Relaxed point defects in Ti2S3Se3 (Pm)

Each is one defect in a periodic cell, named by the atoms that it adds and removes. Nearby atoms may have rearranged, and its site needn't be the most stable one. Unless it was free, the lattice is the bulk crystal's, which may come from another functional.

One interstitial Se atom (S18Se19Ti12, charge +6), relaxed in r2SCAN+rVV10:
49
Lattice="3.8792 0 8.9556 10.2674 0 -0.0656 0 10.4174 0" pbc="T T T"
Se 4.33 3.487 1.384
Se 4.379 6.939 1.411
Se 9.658 6.928 1.411
Se 4.316 10.416 1.388
Se 9.466 0.023 1.492
Se 9.53 3.425 1.522
S 7.278 0.043 1.641
S 7.462 6.955 1.632
S 7.329 3.481 1.657
S 2.158 0.036 1.779
S 2.183 3.472 1.85
S 2.223 6.969 1.8
Ti 3.33 1.741 3.129
Ti 8.356 1.757 3.094
Ti 8.419 5.141 3.099
Ti 3.358 5.204 3.131
Ti 3.319 8.737 3.119
Ti 8.357 8.823 3.123
S 5.813 1.804 3.925
S 5.84 5.246 3.856
S 5.802 8.787 3.861
S 10.889 1.704 3.975
S 10.945 5.27 4.027
S 10.875 8.731 3.952
S 8.346 6.959 4.829
S 3.26 0.027 4.886
S 8.299 0.039 4.86
S 3.338 3.466 4.929
S 8.34 3.492 4.852
S 3.321 6.94 5.015
Ti 5.701 7.053 5.386
Ti 5.71 0.105 5.585
Ti 10.766 3.478 5.56
Ti 5.727 3.566 5.552
Ti 10.697 7.126 5.627
Ti 10.745 0.061 5.692
Se 6.909 5.371 7.055
Se 6.735 8.762 7.221
Se 6.833 1.825 7.265
Se 11.91 8.806 7.302
Se 9.632 1.666 7.436
Se 9.595 8.64 7.411
Se 11.941 1.757 7.499
Se 12.139 4.403 7.482
Se 9.956 5.103 7.52
Se 4.582 1.407 7.692
Se 4.542 9.26 7.795
Se 3.553 6.607 7.98
Se 4.956 4.66 8.092

One interstitial Se atom (S18Se19Ti12, charge -2), loosely relaxed in r2SCAN+rVV10:
49
Lattice="3.8792 0 8.9556 10.2674 0 -0.0656 0 10.4174 0" pbc="T T T"
Se 1.143 9.24 0.195
Se 9.313 10.254 1.215
Se 9.459 3.374 1.441
Se 4.355 3.478 1.439
Se 9.451 6.856 1.443
Se 4.293 6.952 1.437
Se 4.349 0.025 1.513
S 7.277 3.524 1.697
S 7.262 6.957 1.66
S 2.173 3.442 1.793
S 7.068 0.15 1.885
S 2.146 6.845 1.868
S 2.168 0.079 2.045
Ti 8.318 8.723 3.036
Ti 8.328 1.744 3.141
Ti 8.373 5.204 3.131
Ti 3.36 1.779 3.219
Ti 3.292 5.167 3.177
Ti 3.309 8.697 3.197
S 5.802 5.17 4.045
S 10.901 5.179 4.039
S 5.804 8.638 3.985
S 10.877 8.685 4.015
S 10.864 1.722 4.054
S 5.802 1.781 4.09
S 8.39 6.944 4.81
S 8.389 10.409 4.826
S 3.281 0.028 4.9
S 3.257 3.485 4.947
S 8.372 3.479 4.884
S 3.237 6.915 4.865
Ti 5.801 10.366 5.72
Ti 5.782 3.477 5.83
Ti 10.88 3.453 5.768
Ti 5.859 6.918 5.756
Ti 10.874 6.96 5.763
Ti 10.836 10.368 5.794
Se 4.365 8.564 6.922
Se 7.06 8.701 7.188
Se 6.982 1.72 7.343
Se 12.099 1.717 7.3
Se 12.129 5.211 7.305
Se 12.037 8.672 7.336
Se 4.632 1.687 7.44
Se 7.019 5.22 7.373
Se 9.772 5.205 7.442
Se 9.64 8.649 7.388
Se 9.744 1.714 7.463
Se 4.657 5.207 7.481

One interstitial Se atom (S18Se19Ti12, charge +3, atomic moments summing to 0.8 μB), loosely relaxed in r2SCAN+rVV10:
49
Lattice="3.8792 0 8.9556 10.2674 0 -0.0656 0 10.4174 0" pbc="T T T"
Se 9.27 6.468 0.968
Se 9.448 0.362 1.179
Se 4.375 0.002 1.404
Se 9.414 3.381 1.39
Se 4.318 3.455 1.415
Se 4.358 6.909 1.41
S 2.205 0.056 1.674
S 7.309 0.112 1.71
S 2.14 3.49 1.719
S 7.239 3.487 1.725
S 2.188 6.93 1.665
S 7.246 6.875 1.731
Se 9.979 8.599 2.219
Ti 3.266 1.757 3.117
Ti 3.256 5.208 3.104
Ti 8.333 5.16 3.143
Ti 3.279 8.686 3.064
Ti 8.337 1.785 3.183
Ti 7.758 8.69 3.541
S 10.902 1.728 3.984
S 10.888 5.242 3.966
S 5.789 1.732 4.052
S 5.79 5.217 4.051
S 5.566 8.678 4.05
S 11.298 8.717 4.067
S 3.269 0.047 4.871
S 8.432 0.03 4.896
S 3.242 3.486 4.856
S 8.364 3.493 4.892
S 3.263 6.915 4.872
S 8.447 6.937 4.876
Ti 10.91 3.456 5.684
Ti 5.758 0.034 5.827
Ti 10.957 0.052 5.796
Ti 5.778 3.472 5.773
Ti 5.748 6.913 5.819
Ti 10.972 6.906 5.788
Se 12.135 1.747 7.29
Se 12.136 5.15 7.285
Se 6.985 8.648 7.337
Se 12.15 8.662 7.307
Se 6.995 1.716 7.364
Se 4.648 1.802 7.419
Se 9.787 1.818 7.402
Se 4.648 5.233 7.423
Se 6.994 5.179 7.358
Se 9.793 5.25 7.41
Se 9.805 8.736 7.408
Se 4.645 8.735 7.467

One interstitial Se atom (S18Se19Ti12, charge -1, atomic moments summing to 0.8 μB), loosely relaxed in r2SCAN+rVV10:
49
Lattice="3.8792 0 8.9556 10.2674 0 -0.0656 0 10.4174 0" pbc="T T T"
Se 1.183 9.357 0.253
Se 9.254 10.317 1.258
Se 9.461 3.402 1.439
Se 4.354 3.471 1.438
Se 4.308 6.945 1.442
Se 9.45 6.892 1.441
Se 4.322 0.021 1.516
S 7.277 3.509 1.688
S 7.261 6.948 1.663
S 2.174 3.43 1.779
S 2.154 6.854 1.847
S 7.056 0.117 1.888
S 2.16 0.043 2.091
Ti 8.327 1.743 3.133
Ti 8.374 5.202 3.119
Ti 8.308 8.708 3.057
Ti 3.346 1.791 3.228
Ti 3.288 5.163 3.161
Ti 3.31 8.659 3.212
S 10.869 1.727 4.043
S 5.803 5.162 4.028
S 10.902 5.181 4.024
S 5.792 8.63 4.007
S 10.895 8.675 4.014
S 5.8 1.779 4.077
S 8.383 6.937 4.817
S 8.384 10.41 4.83
S 3.277 0.027 4.905
S 3.263 3.489 4.941
S 8.374 3.477 4.875
S 3.243 6.888 4.879
Ti 5.835 6.878 5.74
Ti 10.885 6.939 5.745
Ti 5.798 10.393 5.714
Ti 5.788 3.474 5.82
Ti 10.879 3.453 5.761
Ti 10.873 10.383 5.769
Se 4.393 8.588 6.978
Se 7.016 8.666 7.24
Se 6.986 1.704 7.34
Se 12.104 1.705 7.299
Se 12.123 5.18 7.307
Se 12.063 8.643 7.344
Se 9.649 8.677 7.326
Se 4.641 1.719 7.42
Se 9.756 1.736 7.444
Se 7.015 5.192 7.366
Se 9.772 5.229 7.425
Se 4.658 5.219 7.474

One interstitial S atom (S19Se18Ti12, charge +2), loosely relaxed in r2SCAN+rVV10:
49
Lattice="3.8792 0 8.9556 10.2674 0 -0.0656 0 10.4174 0" pbc="T T T"
Se 9.293 0.282 0.998
Se 9.379 6.653 1.121
Se 4.323 3.454 1.427
Se 9.448 3.48 1.438
Se 4.329 6.915 1.417
Se 4.322 10.411 1.416
S 2.154 0.034 1.705
S 7.226 0.097 1.738
S 2.143 3.49 1.721
S 7.259 3.491 1.709
S 2.16 6.93 1.711
S 7.257 6.898 1.699
S 9.955 8.736 2.146
Ti 3.252 1.746 3.116
Ti 8.355 1.788 3.129
Ti 3.255 5.202 3.124
Ti 8.346 5.181 3.131
Ti 3.243 8.684 3.109
Ti 7.825 8.675 3.503
S 5.793 1.732 4.041
S 10.914 1.707 3.976
S 5.793 5.212 4.04
S 10.901 5.224 3.992
S 5.602 8.676 4.04
S 11.25 8.667 4.126
S 3.275 0.041 4.884
S 8.439 0.03 4.863
S 3.25 3.474 4.86
S 8.371 3.482 4.866
S 3.272 6.909 4.89
S 8.428 6.921 4.877
Ti 10.926 3.462 5.697
Ti 5.781 0.03 5.801
Ti 11.002 0.016 5.794
Ti 5.792 3.472 5.764
Ti 5.774 6.909 5.809
Ti 10.997 6.914 5.795
Se 7.011 1.715 7.348
Se 12.148 1.763 7.287
Se 12.141 5.146 7.299
Se 4.661 1.785 7.414
Se 9.796 1.771 7.4
Se 4.656 5.23 7.424
Se 7.005 5.166 7.354
Se 9.793 5.223 7.4
Se 6.985 8.648 7.371
Se 4.641 8.722 7.398
Se 9.8 8.709 7.36
Se 12.149 8.656 7.39

One interstitial S atom (S19Se18Ti12, charge +4), loosely relaxed in r2SCAN+rVV10:
49
Lattice="3.8792 0 8.9556 10.2674 0 -0.0656 0 10.4174 0" pbc="T T T"
Se 9.164 6.573 0.704
Se 9.545 0.151 1.309
Se 9.428 3.269 1.365
Se 4.32 3.463 1.419
Se 4.325 6.918 1.412
Se 4.389 10.416 1.403
S 2.156 6.977 1.645
S 2.219 0.094 1.671
S 7.357 0.052 1.693
S 2.142 3.509 1.708
S 7.258 3.477 1.705
S 7.267 6.868 1.769
S 9.917 8.562 2.439
Ti 3.264 8.698 3.049
Ti 3.283 1.782 3.124
Ti 8.369 5.128 3.1
Ti 3.227 5.234 3.088
Ti 8.327 1.75 3.154
Ti 7.75 8.673 3.587
S 10.879 1.684 3.931
S 10.901 5.268 3.936
S 5.786 1.739 4.05
S 11.253 8.752 4.011
S 5.794 5.216 4.054
S 5.552 8.673 4.054
S 8.406 0.036 4.919
S 3.25 0.057 4.861
S 3.205 3.529 4.881
S 8.362 3.488 4.871
S 3.236 6.929 4.876
S 8.454 6.898 4.892
Ti 10.892 3.351 5.532
Ti 5.752 0.036 5.833
Ti 10.903 0.053 5.797
Ti 5.781 3.468 5.778
Ti 5.764 6.917 5.823
Ti 10.988 6.924 5.8
Se 12.114 1.834 7.247
Se 12.152 8.761 7.23
Se 6.992 8.684 7.327
Se 6.981 1.748 7.367
Se 4.639 1.775 7.436
Se 9.776 1.815 7.378
Se 4.7 5.2 7.41
Se 7.037 5.225 7.394
Se 9.909 5.206 7.387
Se 9.812 8.695 7.442
Se 4.655 8.708 7.48
Se 12.237 5.29 7.576

One interstitial S atom (S19Se18Ti12, charge -2), loosely relaxed in r2SCAN+rVV10:
49
Lattice="3.8792 0 8.9556 10.2674 0 -0.0656 0 10.4174 0" pbc="T T T"
S 0.975 8.69 0.137
Se 9.344 10.366 1.34
Se 9.468 3.462 1.447
Se 4.276 6.944 1.445
Se 9.34 6.964 1.353
Se 4.365 3.473 1.45
Se 4.295 10.412 1.454
S 7.279 3.484 1.707
S 7.169 0.1 1.795
S 2.183 3.47 1.791
S 7.164 6.87 1.788
S 2.146 0.134 1.897
S 2.13 6.818 1.903
Ti 8.365 1.752 3.145
Ti 8.352 5.2 3.146
Ti 8.305 8.683 3.059
Ti 3.337 1.773 3.2
Ti 3.312 5.178 3.197
Ti 3.253 8.684 3.162
S 10.887 1.734 4.045
S 10.9 5.199 4.041
S 5.798 8.675 3.988
S 10.906 8.678 4
S 5.811 1.785 4.075
S 5.808 5.177 4.073
S 8.401 6.953 4.825
S 8.406 10.415 4.821
S 3.265 0.017 4.869
S 3.254 3.474 4.949
S 8.384 3.48 4.896
S 3.258 6.933 4.877
Ti 5.846 10.391 5.739
Ti 5.784 3.474 5.837
Ti 10.894 3.466 5.764
Ti 5.854 6.961 5.764
Ti 10.889 6.971 5.773
Ti 10.874 10.372 5.772
Se 4.386 8.692 6.963
Se 7.082 8.703 7.208
Se 7.012 1.721 7.344
Se 12.13 1.699 7.287
Se 12.126 5.185 7.327
Se 12.059 8.669 7.335
Se 7.005 5.203 7.394
Se 9.771 5.249 7.429
Se 9.651 8.682 7.374
Se 4.661 1.703 7.499
Se 9.777 1.748 7.465
Se 4.65 5.285 7.461

One interstitial S atom (S19Se18Ti12, charge +1, atomic moments summing to 0.8 μB), loosely relaxed in r2SCAN+rVV10:
49
Lattice="3.8792 0 8.9556 10.2674 0 -0.0656 0 10.4174 0" pbc="T T T"
Se 9.258 0.331 0.976
Se 9.354 6.611 1.114
Se 4.323 3.456 1.443
Se 9.43 3.477 1.422
Se 4.318 6.919 1.436
Se 4.312 10.41 1.433
S 2.142 0.026 1.728
S 7.201 0.135 1.724
S 2.14 3.484 1.733
S 7.253 3.498 1.708
S 2.145 6.934 1.727
S 7.238 6.879 1.682
S 9.896 8.762 1.959
Ti 3.25 1.741 3.13
Ti 8.344 1.789 3.144
Ti 3.251 5.204 3.136
Ti 8.342 5.207 3.142
Ti 3.233 8.681 3.144
Ti 7.882 8.664 3.433
S 5.789 1.733 4.047
S 10.914 1.708 3.986
S 5.79 5.213 4.05
S 10.903 5.223 4
S 5.635 8.671 4.034
S 11.225 8.66 4.149
S 3.286 0.036 4.897
S 8.453 0.017 4.86
S 3.255 3.474 4.866
S 8.368 3.479 4.874
S 3.278 6.908 4.905
S 8.442 6.929 4.892
Ti 10.909 3.462 5.701
Ti 5.797 0.023 5.794
Ti 5.806 3.472 5.77
Ti 5.783 6.914 5.809
Ti 10.997 6.928 5.793
Ti 10.999 10.408 5.786
Se 12.153 1.773 7.247
Se 7.025 1.722 7.334
Se 12.151 5.144 7.271
Se 7.02 5.18 7.341
Se 4.674 1.77 7.425
Se 9.808 1.756 7.43
Se 4.669 5.216 7.44
Se 9.808 5.218 7.433
Se 4.65 8.709 7.41
Se 6.999 8.662 7.36
Se 9.812 8.698 7.385
Se 12.161 8.659 7.412

One interstitial S atom (S19Se18Ti12, charge +3, atomic moments summing to 0.7 μB), loosely relaxed in r2SCAN+rVV10:
49
Lattice="3.8792 0 8.9556 10.2674 0 -0.0656 0 10.4174 0" pbc="T T T"
Se 9.323 6.422 0.997
Se 9.54 0.271 1.317
Se 9.409 3.303 1.346
Se 4.314 3.453 1.411
Se 4.35 6.905 1.409
Se 4.386 10.416 1.398
S 2.177 6.949 1.641
S 2.214 0.072 1.659
S 7.364 0.09 1.7
S 2.135 3.498 1.714
S 7.247 3.482 1.717
S 7.311 6.914 1.7
S 9.945 8.627 2.402
Ti 3.271 8.691 3.037
Ti 3.267 1.764 3.118
Ti 3.246 5.218 3.095
Ti 8.346 5.163 3.121
Ti 8.343 1.784 3.193
Ti 7.764 8.69 3.553
S 5.786 1.73 4.045
S 10.908 1.747 3.999
S 5.79 5.223 4.036
S 10.889 5.241 3.958
S 5.562 8.678 4.039
S 11.257 8.752 4.002
S 3.254 0.04 4.862
S 8.425 0.034 4.91
S 3.241 3.492 4.853
S 8.366 3.495 4.886
S 3.238 6.93 4.854
S 8.437 6.923 4.877
Ti 10.917 3.468 5.703
Ti 5.749 0.033 5.823
Ti 10.941 0.069 5.805
Ti 5.779 3.477 5.761
Ti 5.741 6.918 5.807
Ti 10.946 6.905 5.771
Se 12.136 1.745 7.304
Se 6.994 5.198 7.343
Se 12.139 5.178 7.271
Se 6.977 8.662 7.323
Se 12.14 8.668 7.268
Se 6.99 1.732 7.351
Se 4.644 1.788 7.418
Se 9.786 1.816 7.411
Se 4.649 5.217 7.413
Se 9.797 5.247 7.411
Se 9.798 8.725 7.413
Se 4.637 8.715 7.47

Ti in place of one Se atom (S18Se17Ti13, charge +2), loosely relaxed in r2SCAN+rVV10:
48
Lattice="3.8792 0 8.9556 10.2674 0 -0.0656 0 10.4174 0" pbc="T T T"
S 7.317 10.363 1.194
Se 9.375 3.473 1.336
Se 9.382 6.929 1.327
Se 4.199 3.437 1.446
Se 4.205 6.965 1.443
Se 9.514 0.009 1.59
S 2.017 3.465 1.702
S 7.197 3.499 1.662
S 7.205 6.903 1.665
S 2.025 6.99 1.71
S 3.607 10.416 1.666
Ti 5.651 0.007 2.736
Ti 8.353 8.597 3.042
Ti 8.331 1.828 3.062
Ti 3.159 5.205 3.088
Ti 8.332 5.209 3.063
Ti 3.016 1.876 3.235
Ti 3.042 8.535 3.251
S 10.857 1.723 3.94
S 10.865 8.694 3.937
S 5.697 1.865 3.985
S 5.738 5.21 4.045
S 10.869 5.207 3.964
S 5.695 8.558 3.983
S 8.163 10.415 4.695
S 8.359 3.483 4.819
S 8.354 6.94 4.812
S 3.109 0.006 4.866
S 3.223 3.522 4.906
S 3.224 6.884 4.909
Ti 10.889 0.002 5.716
Ti 10.855 3.475 5.718
Ti 10.851 6.935 5.714
Ti 5.7 0.007 5.754
Ti 5.744 3.483 5.822
Ti 5.75 6.919 5.821
Se 12.094 5.18 7.232
Se 6.923 1.686 7.347
Se 12.052 1.72 7.276
Se 9.699 1.756 7.329
Se 6.985 5.183 7.329
Se 12.037 8.639 7.288
Se 9.684 8.735 7.304
Se 9.759 5.252 7.432
Se 4.569 8.715 7.411
Se 6.913 8.679 7.37
Se 4.581 1.753 7.452
Se 4.637 5.234 7.482

Ti in place of one Se atom (S18Se17Ti13, charge +4), relaxed in r2SCAN+rVV10:
48
Lattice="3.8792 0 8.9556 10.2674 0 -0.0656 0 10.4174 0" pbc="T T T"
Se 4.195 6.796 1.269
Se 9.4 3.478 1.41
Se 9.376 6.976 1.376
S 7.275 0.225 1.507
Se 4.272 3.356 1.479
Ti 5.547 9.002 1.51
Se 9.444 10.384 1.489
S 7.178 7.009 1.629
S 3.694 10.28 1.612
S 2.09 3.427 1.743
S 7.222 3.55 1.685
S 2.057 7.073 1.765
Ti 8.34 1.833 3.131
Ti 3.173 5.179 3.113
Ti 8.311 5.222 3.098
Ti 8.356 8.703 3.149
Ti 3.199 1.892 3.305
Ti 3.01 8.611 3.375
S 5.696 8.746 3.919
S 10.89 1.744 3.966
S 5.699 1.762 4.022
S 5.729 5.238 4.006
S 10.878 5.24 3.965
S 10.844 8.75 3.996
S 8.281 0.037 4.825
S 8.341 3.519 4.846
S 8.34 6.98 4.838
S 3.109 0.034 4.912
S 3.21 3.56 4.936
S 3.257 6.893 4.909
Ti 10.848 3.491 5.719
Ti 10.834 6.915 5.705
Ti 5.684 0.058 5.796
Ti 10.821 0.082 5.785
Ti 5.734 3.487 5.771
Ti 5.746 6.929 5.775
Se 11.998 8.657 7.246
Se 12.032 1.735 7.332
Se 6.959 5.18 7.295
Se 12.072 5.192 7.263
Se 6.915 8.668 7.25
Se 6.904 1.701 7.369
Se 4.562 1.835 7.424
Se 9.684 1.883 7.374
Se 9.735 5.32 7.411
Se 4.624 5.303 7.47
Se 4.577 8.782 7.459
Se 9.658 8.849 7.642

Ti in place of one Se atom (S18Se17Ti13, charge -2), loosely relaxed in r2SCAN+rVV10:
48
Lattice="3.8792 0 8.9556 10.2674 0 -0.0656 0 10.4174 0" pbc="T T T"
Se 9.383 3.455 1.357
Se 9.393 6.934 1.361
Se 4.224 3.387 1.47
Se 4.223 6.991 1.459
S 6.869 0.02 1.554
S 2.03 3.521 1.612
S 7.204 3.506 1.631
S 2.032 6.906 1.632
S 7.212 6.929 1.62
S 2.996 10.386 1.617
Se 9.764 10.4 1.606
Ti 4.962 0.05 2.876
Ti 8.305 1.635 2.922
Ti 8.311 8.79 2.904
Ti 3.149 5.203 3.11
Ti 8.308 5.212 3.099
Ti 2.915 1.865 3.19
Ti 2.989 8.526 3.204
S 10.846 1.697 3.966
S 5.911 1.82 4.035
S 5.75 5.21 4.032
S 10.885 5.2 3.98
S 5.862 8.617 4
S 10.892 8.691 3.98
S 3.371 0.005 4.809
S 8.373 3.449 4.777
S 8.364 6.986 4.765
S 8.334 10.41 4.778
S 3.223 3.509 4.886
S 3.22 6.875 4.9
Ti 10.894 3.456 5.714
Ti 10.898 6.951 5.715
Ti 10.846 10.408 5.697
Ti 5.836 0.001 5.757
Ti 5.782 3.454 5.77
Ti 5.775 6.968 5.759
Se 12.11 1.662 7.26
Se 12.1 5.148 7.268
Se 6.991 5.18 7.282
Se 12.096 8.645 7.299
Se 7 1.709 7.37
Se 9.764 1.799 7.387
Se 4.65 5.261 7.449
Se 9.75 5.275 7.385
Se 6.978 8.632 7.387
Se 4.634 8.743 7.425
Se 9.741 8.736 7.354
Se 4.656 1.77 7.464

Ti in place of one Se atom (S18Se17Ti13, charge +3, atomic moments summing to 0.8 μB), loosely relaxed in r2SCAN+rVV10:
48
Lattice="3.8792 0 8.9556 10.2674 0 -0.0656 0 10.4174 0" pbc="T T T"
Se 4.17 6.821 1.291
Se 9.403 3.486 1.409
Se 9.385 6.985 1.401
Se 4.275 3.391 1.478
Ti 5.578 8.967 1.518
Se 9.441 10.392 1.486
S 7.254 0.234 1.558
S 7.177 7.002 1.615
S 2.095 3.42 1.737
S 7.225 3.557 1.69
S 3.631 10.316 1.655
S 2.026 7.032 1.794
Ti 8.341 1.832 3.127
Ti 3.176 5.184 3.132
Ti 8.312 5.23 3.099
Ti 8.36 8.719 3.142
Ti 3.202 1.834 3.247
Ti 3.044 8.643 3.315
S 5.701 8.739 3.944
S 10.891 1.744 3.964
S 5.7 1.759 4.02
S 5.728 5.237 4.009
S 10.872 5.237 3.975
S 10.839 8.748 4.008
S 8.284 0.048 4.833
S 8.344 3.523 4.846
S 8.33 6.984 4.835
S 3.107 0.024 4.918
S 3.208 3.523 4.914
S 3.253 6.902 4.896
Ti 10.855 3.49 5.719
Ti 10.836 6.922 5.711
Ti 5.694 0.06 5.79
Ti 10.828 0.077 5.779
Ti 5.726 3.487 5.763
Ti 5.738 6.932 5.774
Se 12.016 8.656 7.241
Se 12.035 1.731 7.336
Se 6.956 5.181 7.288
Se 12.075 5.191 7.259
Se 6.923 8.671 7.251
Se 6.907 1.709 7.364
Se 4.563 1.833 7.423
Se 9.689 1.879 7.377
Se 9.736 5.314 7.413
Se 4.62 5.299 7.466
Se 4.584 8.783 7.463
Se 9.669 8.839 7.6

Ti in place of one Se atom (S18Se17Ti13, charge +1, atomic moments summing to 2.4 μB), loosely relaxed in r2SCAN+rVV10:
48
Lattice="3.8792 0 8.9556 10.2674 0 -0.0656 0 10.4174 0" pbc="T T T"
S 7.29 0.02 1.332
Se 4.209 3.43 1.438
Se 9.384 3.458 1.362
Se 9.374 6.928 1.357
Se 4.187 6.966 1.431
S 3.329 10.393 1.599
Se 9.629 10.401 1.612
S 2.024 3.461 1.657
S 7.206 3.507 1.658
S 2.006 6.95 1.659
S 7.197 6.932 1.659
Ti 5.383 0.012 2.586
Ti 8.333 1.753 3.04
Ti 8.33 8.663 3.042
Ti 3.128 5.202 3.101
Ti 8.31 5.21 3.082
Ti 3.02 1.906 3.242
Ti 2.991 8.498 3.238
S 10.865 1.735 3.958
S 5.766 1.789 3.969
S 5.745 5.209 4.034
S 10.857 5.205 3.98
S 5.758 8.635 3.958
S 10.86 8.677 3.958
S 8.294 0 4.781
S 8.342 3.469 4.816
S 8.339 6.953 4.817
S 3.16 10.413 4.843
S 3.242 3.539 4.915
S 3.237 6.879 4.911
Ti 10.856 3.474 5.725
Ti 10.857 6.935 5.727
Ti 10.881 10.415 5.72
Ti 5.758 0 5.775
Ti 5.751 3.486 5.799
Ti 5.752 6.924 5.795
Se 12.087 5.172 7.249
Se 6.951 1.702 7.342
Se 12.074 1.7 7.27
Se 6.982 5.183 7.304
Se 12.067 8.641 7.28
Se 6.944 8.656 7.346
Se 4.607 1.76 7.44
Se 9.726 1.775 7.364
Se 9.75 5.26 7.434
Se 4.599 8.728 7.431
Se 9.719 8.739 7.361
Se 4.641 5.241 7.473

Ti in place of one Se atom (S18Se17Ti13, charge -1, atomic moments summing to 0.9 μB), loosely relaxed in r2SCAN+rVV10:
48
Lattice="3.8792 0 8.9556 10.2674 0 -0.0656 0 10.4174 0" pbc="T T T"
Se 9.374 3.453 1.349
Se 9.383 6.937 1.349
S 6.873 0.011 1.52
Se 4.21 3.37 1.484
Se 4.213 6.984 1.469
S 2.012 3.53 1.625
S 7.199 3.504 1.637
S 7.205 6.929 1.623
S 3.063 10.376 1.58
Se 9.761 10.406 1.603
S 2.018 6.922 1.664
Ti 5.014 0.089 2.841
Ti 8.312 1.643 2.93
Ti 8.311 8.787 2.901
Ti 3.153 5.192 3.102
Ti 8.308 5.214 3.091
Ti 2.85 1.853 3.189
Ti 2.979 8.526 3.219
S 10.82 1.695 3.966
S 5.941 1.825 4.048
S 5.747 5.209 4.031
S 10.881 5.198 3.98
S 5.846 8.632 3.991
S 10.888 8.689 3.976
S 3.361 0.019 4.807
S 8.372 3.456 4.783
S 8.356 6.986 4.762
S 8.338 10.403 4.782
S 3.214 3.493 4.879
S 3.22 6.872 4.901
Ti 10.885 3.46 5.724
Ti 10.891 6.944 5.717
Ti 10.843 10.4 5.707
Ti 5.852 0.007 5.776
Ti 5.806 3.463 5.785
Ti 5.787 6.961 5.76
Se 12.111 1.661 7.255
Se 6.996 5.192 7.293
Se 12.102 5.151 7.266
Se 12.097 8.642 7.292
Se 7.007 1.717 7.379
Se 9.769 1.792 7.393
Se 4.652 5.256 7.439
Se 9.754 5.27 7.392
Se 6.98 8.635 7.386
Se 4.636 8.736 7.417
Se 9.746 8.726 7.357
Se 4.661 1.77 7.456

Ti in place of one S atom (S17Se18Ti13, charge +2, atomic moments summing to 1.7 μB), relaxed in r2SCAN+rVV10:
48
Lattice="3.8792 0 8.9556 10.2674 0 -0.0656 0 10.4174 0" pbc="T T T"
Se 9.542 10.375 1.15
Se 4.431 3.471 1.362
Se 9.508 3.466 1.407
Se 4.427 6.926 1.361
Se 9.509 6.901 1.404
Se 3.337 10.405 1.427
S 7.327 6.939 1.649
S 7.406 0.017 1.673
S 2.254 3.45 1.72
S 7.326 3.505 1.655
S 2.251 6.953 1.72
Ti 1.358 -0.001 2.888
Ti 8.389 1.786 3.088
Ti 3.334 5.204 3.099
Ti 8.403 5.21 3.087
Ti 8.388 8.636 3.075
Ti 3.553 1.907 3.197
Ti 3.546 8.498 3.194
S 5.877 1.701 3.966
S 10.743 1.808 3.999
S 5.821 5.205 3.999
S 10.929 5.204 4.001
S 10.74 8.608 3.993
S 5.876 8.708 3.965
S 2.988 10.413 4.705
S 8.376 0 4.826
S 8.363 3.497 4.85
S 8.364 6.928 4.845
S 3.267 3.521 4.894
S 3.262 6.887 4.893
Ti 5.92 0.001 5.743
Ti 5.816 3.48 5.745
Ti 5.81 6.931 5.741
Ti 10.889 3.504 5.772
Ti 10.882 6.902 5.764
Ti 10.818 10.416 5.786
Se 12.131 1.706 7.241
Se 12.121 8.641 7.239
Se 7.032 1.71 7.297
Se 6.989 5.16 7.339
Se 12.114 5.174 7.342
Se 7.017 8.617 7.299
Se 4.669 8.761 7.349
Se 4.682 1.759 7.372
Se 9.764 5.249 7.398
Se 4.651 5.261 7.386
Se 9.789 1.792 7.463
Se 9.777 8.722 7.466

Ti in place of one S atom (S17Se18Ti13, charge +4), relaxed in r2SCAN+rVV10:
48
Lattice="3.8792 0 8.9556 10.2674 0 -0.0656 0 10.4174 0" pbc="T T T"
Se 9.528 10.392 1.11
Se 4.461 3.434 1.368
Se 9.521 3.472 1.402
Se 4.468 6.939 1.376
Se 9.524 6.91 1.401
Se 3.168 10.406 1.455
S 7.341 3.503 1.641
S 7.344 6.934 1.639
S 7.404 0.007 1.657
S 2.286 3.45 1.748
S 2.289 6.965 1.74
Ti 11.494 0.004 2.791
Ti 8.387 1.791 3.075
Ti 3.349 5.205 3.083
Ti 8.408 5.208 3.076
Ti 8.39 8.629 3.071
Ti 3.621 8.452 3.238
Ti 3.625 1.956 3.252
S 5.894 1.705 3.946
S 5.898 8.71 3.943
S 10.735 1.793 3.981
S 5.822 5.204 3.996
S 10.941 5.204 3.993
S 10.736 8.623 3.973
S 2.917 10.412 4.667
S 8.372 0.001 4.829
S 8.37 3.497 4.844
S 8.375 6.923 4.843
S 3.26 3.522 4.908
S 3.259 6.898 4.904
Ti 5.824 3.487 5.748
Ti 5.815 6.929 5.739
Ti 5.929 0.002 5.762
Ti 10.881 3.526 5.784
Ti 10.87 6.875 5.777
Ti 10.807 10.415 5.854
Se 12.133 1.722 7.226
Se 12.12 8.63 7.219
Se 7.033 1.716 7.303
Se 6.989 5.168 7.334
Se 12.111 5.18 7.342
Se 7.016 8.616 7.297
Se 4.669 8.755 7.34
Se 4.684 1.75 7.358
Se 9.758 5.241 7.412
Se 4.652 5.253 7.382
Se 9.786 1.794 7.464
Se 9.774 8.708 7.473
